Relaxed surfaces of Ca2CuAg (Amm2)

Miller indices refer to the conventional cell with roughly a = 4.4 Å, b = 4.2 Å, c = 11.0 Å. A slab's termination, or an adsorbate's site, needn't be the most stable one. Unless it was free, the lattice is the bulk crystal's, which may come from another functional.

A (111) slab (3 Ag, 6 Ca and 3 Cu atoms), relaxed in RPBE with the first 6 atoms held:
12
Lattice="6.042 0 0 -1.4627 6.0159 0 0 0 22.0589" pbc="T T F"
Ag -0.027 0.186 6.342
Ca 0.029 3.412 6.575
Ca 3.011 0.935 7.233
Cu 3.059 4.166 7.374
Ag 4.516 2.815 9.238
Ca 4.575 6.015 9.459
Ca 1.569 3.594 10.085
Cu 3.079 0.764 10.346
Ag 3.073 5.413 12.267
Ca 4.58 2.613 12.394
Ca 1.573 0.184 12.942
Cu 1.525 3.325 13.032

A (111) slab with O added as an adsorbate (3 Ag, 6 Ca, 3 Cu and 1 O atoms), relaxed in RPBE with the first 6 atoms held:
13
Lattice="6.042 0 0 -1.4627 6.0159 0 0 0 22.0589" pbc="T T F"
Ag -0.027 0.186 6.342
Ca 0.029 3.412 6.575
Ca 3.011 0.935 7.233
Cu 3.059 4.166 7.374
Ag 4.516 2.815 9.238
Ca 4.575 6.015 9.459
Ca 1.572 3.597 10.064
Cu 3.076 0.761 10.338
Ag 2.954 5.319 12.184
Ca 4.602 2.539 12.536
Ca 1.394 0.24 13.054
Cu 1.535 3.399 13.119
O 0.359 2.011 13.594

A (111) slab with O added as an adsorbate (3 Ag, 6 Ca, 3 Cu and 1 O atoms), relaxed in RPBE with the first 6 atoms held:
13
Lattice="6.042 0 0 -1.4627 6.0159 0 0 0 22.0589" pbc="T T F"
Cu 1.515 3.313 6.517
Ca 1.567 0.172 6.624
Ca 4.569 2.594 7.164
Ag 3.065 5.398 7.298
Cu 3.07 0.746 9.238
Ca 1.564 3.566 9.455
Ca 6 0.149 10.07
Ag 4.524 2.962 10.174
O 1.661 3.092 11.732
Cu 3.088 4.449 12.033
Ca 2.829 1.317 12.275
Ca -0.019 3.614 12.933
Ag 5.831 0.366 13.233

A (111) slab with O added as an adsorbate (3 Ag, 6 Ca, 3 Cu and 1 O atoms), relaxed in RPBE with the first 6 atoms held:
13
Lattice="6.042 0 0 -1.4627 6.0159 0 0 0 22.0589" pbc="T T F"
Cu 1.515 3.313 6.517
Ca 1.567 0.172 6.624
Ca 4.569 2.594 7.164
Ag 3.065 5.398 7.298
Cu 3.07 0.746 9.238
Ca 1.564 3.566 9.455
Ca -1.217 5.719 10.286
Ag 4.483 2.534 10.371
O 0.646 4.793 11.23
Ca 3.048 0.497 12.291
Cu 3.319 3.825 12.414
Ca 0.2 3.321 12.804
Ag 5.969 0.031 13.493

A (111) slab (3 Ag, 6 Ca and 3 Cu atoms), relaxed in RPBE with the first 6 atoms held:
12
Lattice="6.042 0 0 -1.4627 6.0159 0 0 0 22.0589" pbc="T T F"
Cu 1.515 3.313 6.517
Ca 1.567 0.172 6.624
Ca 4.569 2.594 7.164
Ag 3.065 5.398 7.298
Cu 3.07 0.746 9.238
Ca 1.564 3.566 9.455
Ca 4.547 6.003 10.107
Ag 4.512 2.811 10.326
Cu 3.04 4.169 12.188
Ca 2.986 0.943 12.325
Ca 0.004 3.424 12.99
Ag 5.986 0.197 13.228
